Relaxed structures from a DFT study of the Frank partial of interstitial type in AlAs (F-43m)

They can include metastable forms and reference structures, such as a clean host or a free molecule. Learned potentials proposed many of the starting structures, and made any amorphous part.

A clean dipole's atoms and cell (156 Al and 156 As atoms, net moment 1 μB), relaxed in r2SCAN:
312
Lattice="20.8569 -21.2314 0.0455 21.1288 21.2314 -0.0726 0 0 8.0323" pbc="T T T"
Al 26.401 -12.967 0.027
As 19.393 -10.179 0.036
Al 14.674 -9.538 0.03
Al 21.742 -9.415 0.048
As 10.173 -4.319 0.049
As 24.371 6.15 0.025
Al 19.626 6.967 0.04
Al 26.701 7.047 -0.004
As 19.655 9.424 0.001
As 26.73 9.545 -0.039
Al 22.003 10.202 -0.021
Al 14.976 10.487 0.023
As 14.984 12.935 -0.013
Al 17.36 13.546 -0.046
As 26.415 -10.516 0.062
Al 28.809 -9.982 0.094
As 28.794 -7.499 0.105
As 14.719 -7.045 0.063
As 21.778 -6.959 0.079
Al 31.169 -6.92 0.131
Al 24.155 -6.257 0.093
Al 17.048 -6.138 0.075
As 24.21 -3.778 0.12
As 17.091 -3.659 0.114
Al 26.593 -3.066 0.138
Al 12.35 -2.933 0.13
Al 19.463 -2.852 0.114
As 19.547 -0.38 0.145
Al 21.914 0.391 0.143
As 21.979 2.865 0.088
As 29.136 2.874 0.067
As 14.823 3.02 0.104
Al 24.352 3.668 0.079
Al 17.203 3.766 0.093
Al 10.218 4.331 0.052
As 17.253 6.242 0.058
As 10.232 6.835 0.065
Al 12.601 7.438 0.073
As 12.59 9.92 0.062
As 31.174 -4.426 0.193
As 26.609 -0.538 0.212
Al 14.842 0.5 0.211
As 12.513 -0.34 0.314
Al 28.968 0.234 0.315
Al 32.756 1.615 1.492
As 8.705 -1.46 1.639
As 6.213 1.199 1.691
Al 6.32 -1.178 1.777
Al 35.048 -1.122 1.812
As 35.123 1.261 1.762
Al 4.005 2.06 1.829
Al 39.418 2.095 1.827
As 23.087 19.169 1.803
Al 20.828 20.017 1.818
As 20.523 -20.007 1.908
As 37.28 -2 1.859
As 32.519 3.978 1.915
Al 6.638 4.943 1.929
Al 34.736 5.084 1.887
Al 30.07 7.56 1.939
As 30.153 10.038 1.941
As 25.536 12.758 1.935
Al 20.842 13.459 1.944
Al 27.798 13.792 1.924
As 20.833 15.9 1.897
Al 23.132 16.727 1.885
As 25.086 -16.768 1.973
As 18.228 -16.693 1.959
Al 20.52 -15.878 1.969
As 27.537 -13.852 2.037
As 13.583 -13.72 1.996
As 20.534 -13.438 2.007
Al 15.86 -12.73 2.004
Al 22.871 -12.693 2.018
As 15.88 -10.271 2.035
Al 11.224 -9.966 2.018
Al 18.206 -9.396 2.047
As 11.308 -7.483 2.023
As 6.67 -5.012 1.963
As 34.73 -4.971 1.986
Al 37.117 -4.411 1.954
As 20.817 6.151 2.05
As 27.905 6.257 2.006
Al 23.174 6.95 2.03
As 23.197 9.415 1.99
As 16.113 9.582 2.032
Al 18.486 10.257 2.006
Al 25.521 10.295 1.968
As 18.505 12.702 1.965
Al 13.848 13.828 1.994
As 29.939 -10.936 2.106
As 22.898 -10.252 2.053
Al 25.277 -9.618 2.07
As 32.299 -7.88 2.129
As 25.296 -7.153 2.098
As 18.24 -6.933 2.08
Al 27.678 -6.536 2.115
Al 13.517 -6.278 2.074
Al 20.599 -6.139 2.089
As 27.704 -4.036 2.14
Al 8.867 -3.841 2.071
As 13.552 -3.743 2.128
As 20.652 -3.673 2.119
Al 23.033 -2.923 2.13
Al 15.903 -2.834 2.127
As 25.554 2.841 2.094
As 18.4 2.927 2.103
As 11.274 3.238 2.09
Al 20.78 3.685 2.092
Al 27.913 3.714 2.066
Al 13.663 3.945 2.102
As 13.708 6.453 2.082
Al 16.089 7.115 2.063
Al 9.097 7.812 2.061
Al 11.459 10.872 2.071
Al 30.081 -3.414 2.228
As 23.092 -0.445 2.158
As 16.019 -0.343 2.203
Al 25.452 0.345 2.198
Al 18.37 0.451 2.156
As 30.005 -0.882 2.377
Al 11.385 0.675 2.373
Al 32.063 0.014 3.435
As 9.208 -0.023 3.468
Al 7.399 1.683 3.714
As 5.284 -1.993 3.806
As 33.789 -1.691 3.819
As 2.947 1.212 3.832
As 38.386 1.241 3.831
Al 36.142 2.076 3.781
As 19.752 19.181 3.828
Al 21.576 -19.153 3.912
Al 3.013 -1.21 3.879
Al 38.361 -1.184 3.865
As 7.787 4.065 3.927
Al 31.22 4.404 3.942
As 35.959 4.474 3.89
As 31.264 6.899 3.939
Al 33.478 8.12 3.934
As 29.037 13.175 3.935
Al 24.325 13.491 3.941
As 24.286 15.926 3.902
As 17.38 15.973 3.919
Al 19.702 16.738 3.901
As 21.639 -16.71 3.974
Al 17.098 -15.885 3.971
Al 23.957 -15.949 3.981
As 17.065 -13.453 4.009
As 24.011 -13.526 4.023
Al 26.399 -12.96 4.042
Al 19.38 -12.627 4.019
As 12.423 -10.641 4.025
Al 14.673 -9.538 4.045
Al 10.113 -6.818 4.033
Al 5.423 -4.388 3.959
Al 33.592 -4.084 3.993
As 24.371 6.15 4.042
Al 26.702 7.047 4.013
As 19.655 9.425 4.017
As 26.731 9.545 3.978
Al 22.003 10.203 3.995
Al 14.975 10.486 4.038
Al 28.958 10.71 3.952
As 22.01 12.652 3.955
As 14.984 12.935 4.002
Al 17.359 13.546 3.97
As 26.414 -10.511 4.078
As 19.393 -10.18 4.052
Al 28.81 -9.982 4.111
Al 21.743 -9.415 4.064
As 28.794 -7.499 4.122
As 14.718 -7.044 4.078
As 21.778 -6.959 4.095
Al 31.17 -6.919 4.148
Al 24.155 -6.258 4.109
Al 17.047 -6.138 4.091
As 10.195 -4.325 4.058
As 24.21 -3.779 4.136
As 17.09 -3.659 4.131
Al 12.365 -2.941 4.149
Al 19.462 -2.852 4.13
As 21.979 2.865 4.105
As 29.136 2.874 4.083
As 14.826 3.023 4.119
Al 24.352 3.668 4.096
Al 17.206 3.767 4.106
Al 10.218 4.334 4.066
As 17.254 6.243 4.073
As 10.228 6.835 4.078
Al 19.627 6.968 4.054
Al 12.599 7.436 4.086
As 12.589 9.918 4.076
As 31.174 -4.426 4.209
Al 26.593 -3.066 4.154
As 26.609 -0.538 4.228
As 19.547 -0.38 4.162
Al 21.914 0.391 4.16
Al 14.85 0.507 4.221
As 12.525 -0.339 4.331
Al 28.968 0.234 4.331
Al 32.754 1.616 5.508
As 8.738 -1.358 5.713
As 6.16 1.212 5.727
Al 6.308 -1.154 5.804
Al 35.049 -1.123 5.829
As 35.121 1.261 5.779
Al 3.959 2.068 5.845
Al 39.425 2.095 5.843
As 23.079 19.17 5.816
Al 20.823 20.019 5.833
As 20.533 -20.005 5.924
As 37.281 -2 5.876
As 32.518 3.978 5.931
Al 6.633 4.944 5.93
Al 34.735 5.085 5.903
Al 27.81 13.811 5.938
As 20.831 15.901 5.914
Al 23.129 16.728 5.902
As 25.079 -16.765 5.987
As 18.229 -16.693 5.975
Al 20.522 -15.878 5.986
As 27.534 -13.852 6.045
As 13.582 -13.719 6.011
As 20.535 -13.439 6.023
Al 15.859 -12.73 6.02
Al 22.872 -12.694 6.035
Al 11.226 -9.972 6.036
As 11.31 -7.492 6.043
As 6.696 -4.98 5.974
As 34.73 -4.972 6.002
Al 37.118 -4.411 5.97
As 27.905 6.256 6.022
Al 23.174 6.952 6.047
Al 30.07 7.557 5.955
As 23.199 9.418 6.006
As 16.12 9.594 6.048
As 30.154 10.035 5.958
Al 18.49 10.262 6.022
Al 25.524 10.302 5.984
As 18.506 12.706 5.981
As 25.545 12.769 5.951
Al 20.843 13.461 5.96
Al 13.848 13.827 6.01
As 29.939 -10.94 6.122
As 15.879 -10.27 6.05
As 22.898 -10.253 6.07
Al 25.277 -9.619 6.088
Al 18.205 -9.396 6.063
As 32.298 -7.882 6.145
As 25.296 -7.153 6.115
As 18.239 -6.932 6.096
Al 27.677 -6.536 6.131
Al 13.518 -6.282 6.091
Al 20.598 -6.139 6.105
Al 8.909 -3.813 6.06
As 20.653 -3.673 6.135
Al 23.034 -2.923 6.145
Al 15.901 -2.835 6.144
As 25.554 2.84 6.11
As 18.396 2.926 6.12
As 11.323 3.305 6.098
Al 20.777 3.685 6.108
Al 27.913 3.714 6.082
Al 13.696 3.984 6.118
As 20.816 6.151 6.066
As 13.726 6.481 6.098
Al 16.101 7.13 6.079
Al 9.095 7.807 6.078
Al 11.459 10.869 6.087
As 27.704 -4.036 6.157
As 13.551 -3.75 6.151
Al 30.08 -3.413 6.245
As 23.093 -0.445 6.174
As 16.012 -0.344 6.219
Al 25.453 0.344 6.214
Al 18.366 0.45 6.172
As 30.005 -0.882 6.393
Al 11.466 0.769 6.361
As 9.319 0.221 7.39
Al 32.063 0.014 7.451
Al 7.411 1.744 7.691
As 5.274 -2.002 7.816
As 33.789 -1.691 7.835
As 38.386 1.241 7.844
Al 36.143 2.077 7.795
As 19.754 19.181 7.846
Al 21.575 -19.154 7.937
Al 3.007 -1.21 7.889
Al 38.362 -1.185 7.883
As 2.947 1.212 7.865
As 7.781 4.112 7.938
As 35.958 4.474 7.906
As 24.288 15.924 7.915
As 17.38 15.973 7.936
Al 19.701 16.739 7.917
As 21.641 -16.71 7.992
Al 17.097 -15.885 7.986
Al 23.959 -15.95 8.001
As 17.064 -13.452 8.025
As 24.012 -13.527 8.041
Al 19.379 -12.627 8.034
As 12.424 -10.642 8.043
Al 10.107 -6.811 8.043
Al 5.427 -4.394 7.972
Al 33.592 -4.085 8.009
Al 31.22 4.403 7.958
As 31.265 6.899 7.956
Al 33.478 8.119 7.952
Al 28.957 10.711 7.966
As 22.009 12.652 7.971
As 29.034 13.177 7.95
Al 24.325 13.489 7.955

A clean dipole's atoms and cell (156 Al and 156 As atoms, net moment 1 μB), relaxed in r2SCAN:
312
Lattice="20.8571 -21.2313 -0.0456 21.1288 21.2313 0.0723 0 0 8.0323" pbc="T T T"
As 22.227 -16.716 0.049
Al 24.545 -15.956 0.04
As 17.651 -13.458 0.017
As 24.598 -13.533 0
Al 12.935 -13.118 0.017
Al 26.987 -12.973 -0.018
Al 19.965 -12.633 0.007
As 13.01 -10.648 -0.002
As 8.491 -8.061 0.019
Al 10.692 -6.818 -0.001
Al 34.178 -4.091 0.033
As 27.316 9.539 0.047
Al 22.162 -19.16 0.104
Al 17.683 -15.891 0.055
Al 6.013 -4.4 0.069
As 8.367 4.106 0.104
Al 31.806 4.397 0.082
As 36.544 4.468 0.135
As 31.851 6.892 0.085
Al 29.543 10.705 0.075
As 22.595 12.645 0.07
Al 17.946 13.54 0.055
Al 24.911 13.483 0.086
As 24.874 15.918 0.126
As 17.966 15.967 0.105
Al 20.287 16.732 0.124
As 5.86 -2.009 0.225
As 34.376 -1.697 0.206
Al 3.593 -1.216 0.152
Al 38.949 -1.191 0.159
As 3.532 1.206 0.176
As 38.972 1.235 0.197
Al 36.729 2.07 0.245
As 20.34 19.175 0.196
Al 7.997 1.738 0.351
Al 32.649 0.007 0.589
As 9.905 0.215 0.652
As 30.591 -0.887 1.649
Al 12.052 0.763 1.682
Al 30.667 -3.419 1.797
As 16.598 -0.35 1.822
Al 26.038 0.338 1.827
As 30.525 -10.945 1.919
As 32.885 -7.888 1.896
As 25.882 -7.159 1.926
As 18.825 -6.938 1.946
Al 28.264 -6.542 1.911
Al 21.185 -6.145 1.936
As 28.29 -4.042 1.885
As 14.137 -3.756 1.89
As 21.239 -3.679 1.906
Al 23.62 -2.929 1.896
Al 16.487 -2.841 1.897
As 23.678 -0.451 1.867
Al 18.952 0.444 1.869
As 26.14 2.834 1.931
As 18.982 2.92 1.922
As 11.909 3.299 1.943
Al 21.363 3.679 1.933
Al 14.282 3.978 1.924
As 14.312 6.475 1.943
As 28.12 -13.858 1.996
As 14.168 -13.725 2.03
As 21.121 -13.445 2.018
Al 16.445 -12.736 2.021
Al 23.458 -12.7 2.006
As 16.465 -10.276 1.991
As 23.484 -10.259 1.971
Al 11.812 -9.978 2.005
Al 25.863 -9.625 1.953
Al 18.791 -9.402 1.979
As 11.896 -7.498 1.998
Al 14.104 -6.288 1.951
As 35.316 -4.978 2.039
Al 9.495 -3.819 1.981
Al 28.499 3.707 1.959
As 21.402 6.145 1.975
As 28.491 6.249 2.019
Al 23.76 6.945 1.995
Al 16.687 7.124 1.963
Al 9.681 7.801 1.963
As 23.785 9.412 2.035
As 16.706 9.587 1.993
Al 19.076 10.256 2.019
Al 12.045 10.863 1.954
Al 14.434 13.82 2.031
As 21.119 -20.011 2.117
Al 18.883 -19.143 2.126
As 18.815 -16.699 2.066
Al 21.108 -15.884 2.055
As 7.281 -4.986 2.067
As 33.104 3.972 2.11
As 4.808 4.46 2.099
Al 7.219 4.938 2.112
Al 35.321 5.079 2.138
Al 30.656 7.551 2.086
As 30.74 10.028 2.083
Al 26.11 10.296 2.057
As 19.092 12.7 2.06
As 26.131 12.762 2.09
Al 21.429 13.455 2.081
Al 28.396 13.805 2.103
As 21.417 15.895 2.127
Al 23.715 16.722 2.139
Al 16.847 16.814 2.117
As 2.537 -2.067 2.153
As 37.868 -2.006 2.165
Al 6.894 -1.16 2.237
Al 35.635 -1.129 2.212
Al 4.544 2.062 2.196
Al 21.41 20.013 2.209
As 9.323 -1.365 2.329
As 6.745 1.206 2.314
As 35.707 1.255 2.262
Al 33.339 1.609 2.533
As 13.111 -0.346 3.711
Al 29.554 0.228 3.711
As 31.761 -4.432 3.833
As 27.195 -0.544 3.814
Al 15.436 0.501 3.82
Al 29.396 -9.988 3.93
As 29.38 -7.504 3.92
As 22.364 -6.965 3.946
Al 31.756 -6.925 3.894
Al 24.741 -6.264 3.933
As 24.796 -3.785 3.906
As 17.676 -3.665 3.911
Al 27.179 -3.072 3.887
Al 12.951 -2.947 3.892
Al 20.048 -2.858 3.912
As 20.132 -0.386 3.879
Al 22.5 0.385 3.882
As 22.565 2.858 3.936
As 15.412 3.017 3.923
Al 24.938 3.662 3.946
Al 17.792 3.761 3.936
As 17.651 -13.459 4.032
As 24.597 -13.532 4.019
Al 12.935 -13.118 4.035
Al 26.985 -12.966 3.999
Al 19.966 -12.633 4.023
As 13.009 -10.647 4.017
As 27 -10.517 3.964
As 19.979 -10.186 3.989
Al 15.259 -9.544 3.997
Al 22.329 -9.421 3.977
As 8.494 -8.062 4.034
As 15.304 -7.05 3.963
Al 10.699 -6.824 4.008
Al 17.633 -6.144 3.951
As 10.781 -4.332 3.983
Al 34.179 -4.09 4.049
As 29.722 2.868 3.959
Al 10.804 4.328 3.975
As 24.957 6.144 3.999
As 17.84 6.237 3.968
As 10.814 6.83 3.963
Al 20.213 6.962 3.987
Al 27.288 7.041 4.029
Al 13.185 7.43 3.955
As 20.241 9.419 4.025
As 13.175 9.912 3.965
Al 22.589 10.196 4.046
Al 15.561 10.48 4.004
As 15.57 12.929 4.039
Al 22.162 -19.159 4.13
As 22.226 -16.716 4.067
Al 24.543 -15.955 4.06
Al 17.684 -15.891 4.07
Al 6.009 -4.394 4.083
As 8.373 4.059 4.114
Al 31.806 4.397 4.099
As 31.85 6.893 4.102
As 27.317 9.539 4.063
Al 29.544 10.704 4.089
As 22.596 12.646 4.086
Al 17.945 13.54 4.071
Al 24.911 13.485 4.1
As 24.872 15.92 4.139
As 17.966 15.967 4.122
Al 20.288 16.732 4.141
As 5.871 -1.999 4.236
As 34.376 -1.697 4.221
Al 3.6 -1.216 4.163
Al 38.948 -1.191 4.175
As 3.533 1.205 4.21
As 38.972 1.235 4.21
As 36.545 4.468 4.15
As 20.338 19.174 4.213
Al 7.985 1.677 4.328
Al 36.728 2.07 4.259
As 9.794 -0.028 4.573
Al 32.649 0.007 4.605
As 30.592 -0.887 5.665
Al 11.97 0.669 5.668
Al 30.667 -3.42 5.813
As 16.605 -0.349 5.839
Al 26.038 0.338 5.844
As 30.525 -10.942 5.936
As 32.885 -7.886 5.912
As 25.882 -7.159 5.943
Al 28.264 -6.542 5.927
As 28.29 -4.042 5.901
As 14.137 -3.749 5.914
As 21.238 -3.679 5.922
Al 23.619 -2.929 5.912
Al 16.488 -2.84 5.914
As 23.678 -0.451 5.883
Al 18.956 0.445 5.886
As 26.139 2.834 5.947
As 18.986 2.92 5.939
Al 21.366 3.679 5.95
Al 14.249 3.939 5.939
As 28.123 -13.858 6.005
As 14.169 -13.726 6.046
As 21.12 -13.444 6.034
Al 16.446 -12.736 6.037
Al 23.457 -12.699 6.023
As 16.466 -10.277 6.007
As 23.484 -10.258 5.988
Al 11.81 -9.972 6.023
Al 25.863 -9.624 5.971
Al 18.792 -9.402 5.995
As 11.893 -7.489 6.018
As 18.826 -6.939 5.962
Al 14.103 -6.284 5.968
Al 21.185 -6.145 5.952
Al 9.453 -3.848 5.97
As 11.86 3.232 5.951
Al 28.498 3.708 5.975
As 21.402 6.144 5.991
As 28.491 6.25 6.035
As 14.294 6.447 5.959
Al 23.76 6.943 6.011
Al 16.675 7.109 5.979
Al 9.683 7.806 5.981
As 16.699 9.576 6.01
Al 19.072 10.25 6.035
Al 12.045 10.866 5.97
Al 14.434 13.822 6.047
As 21.109 -20.013 6.133
Al 18.876 -19.143 6.142
As 18.814 -16.699 6.082
Al 21.107 -15.884 6.072
As 7.256 -5.018 6.078
As 35.316 -4.977 6.055
As 33.105 3.971 6.126
As 4.816 4.457 6.114
Al 7.224 4.937 6.113
Al 30.656 7.553 6.102
As 23.782 9.409 6.051
As 30.739 10.032 6.1
Al 26.107 10.289 6.073
As 19.091 12.695 6.077
As 26.122 12.751 6.106
Al 21.428 13.453 6.097
Al 28.384 13.785 6.117
As 21.419 15.894 6.144
Al 16.847 16.815 6.133
As 2.544 -2.068 6.166
As 37.867 -2.006 6.182
Al 35.635 -1.129 6.229
Al 4.592 2.054 6.212
Al 35.322 5.077 6.154
Al 23.718 16.721 6.156
Al 21.414 20.01 6.223
Al 6.908 -1.184 6.265
As 35.709 1.255 6.278
As 9.293 -1.466 6.402
As 6.8 1.193 6.35
Al 33.342 1.609 6.549
As 13.099 -0.346 7.728
Al 29.554 0.228 7.727
As 31.76 -4.432 7.849
As 27.194 -0.544 7.83
Al 15.428 0.494 7.83
Al 29.395 -9.988 7.947
As 29.38 -7.505 7.936
Al 31.756 -6.926 7.91
Al 24.741 -6.263 7.949
As 24.796 -3.784 7.922
As 17.677 -3.665 7.927
Al 27.179 -3.072 7.903
Al 12.935 -2.94 7.911
Al 20.049 -2.858 7.928
As 20.133 -0.386 7.897
Al 22.5 0.385 7.899
As 15.409 3.014 7.938
Al 17.789 3.76 7.949
As 27.001 -10.522 7.98
As 19.979 -10.185 8.006
Al 15.26 -9.544 8.012
Al 22.328 -9.421 7.994
As 15.305 -7.051 7.978
As 22.364 -6.965 7.963
Al 17.634 -6.144 7.966
As 10.758 -4.325 7.992
As 22.565 2.858 7.954
As 29.722 2.868 7.974
Al 24.938 3.662 7.963
Al 10.804 4.325 7.989
As 24.957 6.144 8.016
As 17.839 6.236 7.984
As 10.818 6.83 7.976
Al 20.212 6.961 8.002
Al 27.287 7.041 8.046
Al 13.187 7.432 7.969
As 20.241 9.418 8.041
As 13.176 9.914 7.98
Al 15.562 10.481 8.019
Al 22.589 10.196 8.062
As 15.57 12.929 8.054

A clean dipole's atoms and cell (156 Al and 156 As atoms, net moment 1 μB), relaxed in r2SCAN:
312
Lattice="20.8552 -21.2317 -0.0426 21.1261 21.2317 0.0719 0 0 8.0323" pbc="T T T"
Al 24.25 -15.955 0.043
As 17.357 -13.457 0.019
As 24.303 -13.532 0.003
Al 26.692 -12.972 -0.015
Al 19.672 -12.632 0.01
As 12.717 -10.647 0
As 8.199 -8.06 0.02
Al 10.4 -6.816 0.001
Al 33.883 -4.089 0.036
As 27.021 9.541 0.049
Al 21.867 -19.159 0.107
As 21.932 -16.715 0.053
Al 17.389 -15.89 0.057
Al 5.721 -4.399 0.071
As 8.074 4.107 0.104
Al 31.51 4.399 0.084
As 36.248 4.469 0.137
As 31.555 6.894 0.087
Al 33.768 8.115 0.091
Al 29.247 10.706 0.076
As 22.301 12.647 0.071
Al 17.652 13.542 0.055
Al 24.616 13.485 0.087
As 24.579 15.919 0.127
As 17.672 15.969 0.106
Al 19.993 16.734 0.124
As 5.567 -2.007 0.226
As 34.08 -1.696 0.208
Al 3.301 -1.214 0.153
Al 38.652 -1.189 0.162
As 3.24 1.208 0.177
As 38.675 1.236 0.2
Al 36.432 2.072 0.247
As 20.045 19.177 0.196
Al 7.705 1.739 0.352
Al 32.353 0.008 0.591
As 9.612 0.216 0.652
As 30.296 -0.886 1.652
Al 11.758 0.764 1.682
Al 30.371 -3.418 1.8
As 16.304 -0.349 1.824
Al 25.744 0.34 1.83
As 30.23 -10.944 1.923
As 32.589 -7.887 1.899
As 25.587 -7.158 1.929
As 18.532 -6.937 1.948
Al 27.969 -6.54 1.914
Al 20.891 -6.143 1.938
As 27.995 -4.04 1.888
As 13.844 -3.754 1.892
As 20.944 -3.678 1.909
Al 23.325 -2.928 1.898
Al 16.194 -2.84 1.899
As 23.384 -0.45 1.869
Al 18.658 0.446 1.871
As 25.845 2.836 1.933
As 18.688 2.921 1.923
As 11.615 3.3 1.944
Al 21.069 3.68 1.935
Al 13.988 3.98 1.925
As 14.018 6.476 1.944
As 27.825 -13.857 1.999
As 13.874 -13.724 2.032
As 20.827 -13.444 2.021
Al 16.152 -12.735 2.024
Al 23.164 -12.699 2.009
As 16.172 -10.275 1.993
As 23.19 -10.258 1.974
Al 11.519 -9.977 2.007
Al 25.568 -9.623 1.956
Al 18.498 -9.401 1.981
As 11.603 -7.496 2
Al 13.81 -6.287 1.953
As 35.021 -4.977 2.042
Al 9.202 -3.818 1.982
Al 28.204 3.709 1.961
As 21.107 6.147 1.976
As 28.196 6.251 2.02
Al 23.465 6.947 1.996
Al 16.394 7.125 1.964
Al 9.388 7.803 1.964
As 23.49 9.414 2.036
As 16.411 9.589 1.994
Al 18.782 10.258 2.02
Al 11.751 10.864 1.955
Al 14.14 13.822 2.032
As 20.825 -20.01 2.121
As 18.521 -16.698 2.068
Al 20.814 -15.883 2.058
As 6.989 -4.985 2.068
Al 37.408 -4.416 2.075
As 32.808 3.973 2.112
As 4.516 4.462 2.1
Al 6.926 4.939 2.112
Al 35.025 5.08 2.14
Al 30.361 7.553 2.087
As 30.445 10.03 2.084
Al 25.815 10.297 2.058
As 18.798 12.701 2.061
As 25.836 12.764 2.091
Al 21.135 13.456 2.082
Al 28.101 13.807 2.104
As 21.123 15.897 2.127
Al 23.42 16.724 2.14
As 2.244 -2.066 2.154
As 37.572 -2.005 2.168
Al 6.602 -1.158 2.238
Al 35.339 -1.128 2.215
Al 4.252 2.063 2.197
Al 39.715 2.09 2.201
Al 21.115 20.015 2.209
As 9.031 -1.363 2.33
As 6.453 1.207 2.315
As 35.411 1.256 2.264
Al 33.043 1.611 2.535
As 12.817 -0.344 3.712
Al 29.259 0.23 3.713
As 31.465 -4.431 3.836
As 26.9 -0.543 3.816
Al 15.143 0.502 3.822
Al 29.101 -9.987 3.933
As 29.085 -7.503 3.923
As 22.07 -6.964 3.949
Al 31.46 -6.924 3.897
Al 24.447 -6.263 3.935
As 24.501 -3.783 3.908
As 17.382 -3.664 3.913
Al 26.885 -3.07 3.89
Al 12.658 -2.945 3.894
Al 19.754 -2.857 3.914
As 19.839 -0.385 3.881
Al 22.205 0.387 3.884
As 22.271 2.86 3.938
As 15.118 3.019 3.924
Al 24.643 3.663 3.947
Al 17.498 3.763 3.937
As 17.357 -13.458 4.035
As 24.303 -13.531 4.022
Al 26.69 -12.965 4.003
Al 19.672 -12.632 4.025
As 12.716 -10.646 4.019
As 26.705 -10.516 3.967
As 19.685 -10.184 3.992
Al 14.966 -9.543 3.999
Al 22.035 -9.42 3.98
As 8.201 -8.061 4.036
As 15.01 -7.049 3.965
Al 10.406 -6.823 4.01
Al 17.34 -6.143 3.953
As 10.488 -4.33 3.984
As 29.427 2.869 3.961
Al 10.511 4.33 3.976
As 24.662 6.145 4.001
As 17.546 6.238 3.969
As 10.52 6.831 3.964
Al 19.919 6.963 3.988
Al 26.993 7.042 4.03
Al 12.891 7.431 3.956
As 19.947 9.42 4.026
As 12.881 9.913 3.966
Al 22.294 10.198 4.047
Al 15.267 10.481 4.004
As 15.276 12.93 4.039
Al 21.868 -19.158 4.133
As 21.931 -16.715 4.07
Al 24.248 -15.954 4.063
Al 17.39 -15.89 4.073
Al 5.717 -4.393 4.084
Al 33.883 -4.089 4.052
As 8.08 4.061 4.115
Al 31.51 4.399 4.101
As 31.555 6.894 4.104
Al 33.768 8.115 4.109
As 27.022 9.54 4.064
Al 29.248 10.705 4.09
As 22.301 12.648 4.086
Al 17.651 13.541 4.072
Al 24.616 13.487 4.101
As 24.577 15.922 4.14
As 17.672 15.968 4.122
Al 19.993 16.734 4.141
As 5.578 -1.998 4.237
As 34.08 -1.696 4.224
Al 3.307 -1.215 4.163
Al 38.651 -1.189 4.179
As 3.24 1.207 4.21
As 38.675 1.236 4.213
As 36.248 4.469 4.152
As 20.044 19.176 4.213
Al 7.692 1.679 4.329
Al 36.432 2.072 4.262
As 9.502 -0.027 4.575
Al 32.353 0.008 4.607
As 30.296 -0.886 5.668
Al 11.677 0.67 5.67
Al 30.372 -3.418 5.816
As 16.311 -0.347 5.84
Al 25.743 0.34 5.846
As 30.23 -10.941 5.939
As 32.589 -7.885 5.915
As 25.587 -7.158 5.946
Al 27.969 -6.541 5.93
As 27.995 -4.04 5.904
As 13.844 -3.748 5.916
As 20.944 -3.678 5.924
Al 23.325 -2.927 5.914
Al 16.195 -2.838 5.916
As 23.383 -0.449 5.885
Al 18.663 0.447 5.887
As 25.845 2.836 5.949
As 18.692 2.922 5.94
Al 13.956 3.941 5.94
As 27.828 -13.857 6.008
As 13.876 -13.725 6.048
As 20.826 -13.443 6.037
Al 16.152 -12.735 6.04
Al 23.163 -12.698 6.026
As 16.173 -10.276 6.009
As 23.189 -10.256 5.991
Al 11.517 -9.971 6.025
Al 25.568 -9.623 5.974
Al 18.498 -9.401 5.997
As 11.601 -7.487 6.02
As 18.532 -6.937 5.964
Al 13.81 -6.282 5.97
Al 20.891 -6.144 5.954
Al 9.16 -3.846 5.972
As 11.567 3.234 5.952
Al 21.071 3.68 5.951
Al 28.203 3.71 5.977
As 21.108 6.146 5.993
As 28.196 6.252 6.037
As 14 6.448 5.96
Al 23.465 6.945 6.012
Al 16.381 7.11 5.98
Al 9.39 7.808 5.981
As 16.405 9.578 6.01
Al 18.777 10.252 6.036
Al 11.752 10.867 5.971
Al 14.14 13.823 6.048
As 20.815 -20.012 6.137
As 18.52 -16.698 6.085
Al 20.813 -15.883 6.075
As 6.964 -5.017 6.079
As 35.021 -4.976 6.058
Al 37.408 -4.415 6.091
As 32.809 3.973 6.127
As 4.523 4.458 6.114
Al 6.931 4.939 6.114
Al 30.36 7.555 6.104
As 23.488 9.41 6.052
As 30.444 10.033 6.101
Al 25.812 10.291 6.074
As 18.796 12.697 6.077
As 25.827 12.753 6.107
Al 21.134 13.455 6.098
Al 28.089 13.787 6.118
As 21.124 15.896 6.144
As 2.252 -2.067 6.167
As 37.57 -2.005 6.185
Al 35.339 -1.127 6.231
Al 4.299 2.055 6.213
Al 39.708 2.09 6.217
Al 35.026 5.079 6.156
Al 23.423 16.723 6.157
Al 21.12 20.012 6.224
Al 6.613 -1.182 6.266
As 35.413 1.256 6.281
As 8.998 -1.465 6.404
As 6.507 1.194 6.351
Al 33.045 1.61 6.551
As 12.806 -0.345 7.729
Al 29.259 0.23 7.729
As 26.9 -0.543 7.832
Al 15.135 0.495 7.832
As 29.085 -7.504 7.939
Al 31.46 -6.924 7.913
As 31.465 -4.431 7.852
As 24.501 -3.783 7.924
As 17.384 -3.664 7.929
Al 26.884 -3.07 7.906
Al 12.643 -2.938 7.913
Al 19.755 -2.857 7.93
As 19.838 -0.385 7.898
Al 22.205 0.387 7.901
As 15.115 3.015 7.939
Al 17.495 3.761 7.95
As 26.706 -10.521 7.983
As 19.685 -10.184 8.008
Al 29.1 -9.987 7.95
Al 14.966 -9.543 8.014
Al 22.034 -9.42 7.996
As 15.011 -7.05 7.98
As 22.07 -6.964 7.965
Al 24.447 -6.262 7.952
Al 17.34 -6.143 7.969
As 10.466 -4.323 7.993
As 22.271 2.86 7.955
As 29.427 2.869 7.976
Al 24.643 3.663 7.964
Al 10.511 4.327 7.99
As 24.662 6.145 8.017
As 17.545 6.237 7.985
As 10.524 6.831 7.977
Al 19.918 6.963 8.003
Al 26.993 7.042 8.047
Al 12.893 7.434 7.969
As 19.946 9.42 8.042
As 12.882 9.915 7.98
Al 15.268 10.482 8.02
Al 22.294 10.197 8.063
As 15.276 12.931 8.055

The stacking fault alone (7 Al and 7 As atoms), relaxed in r2SCAN:
14
Lattice="3.4781 0 2.0081 0 22.9787 0 0 0 4.0161" pbc="T T T"
Al 2.029 8.619 2.008
As 2.029 11.079 2.008
Al 2.029 18.462 2.008
As 2.029 20.93 2.008
As 3.188 1.228 4.016
Al 0.869 2.054 4.016
As 0.869 4.522 4.016
Al 3.188 5.34 4.016
As 3.188 7.799 4.016
Al 0.869 11.898 4.016
As 0.869 14.358 4.016
Al 3.188 15.177 4.016
As 3.188 17.636 4.016
Al 3.188 21.748 4.016
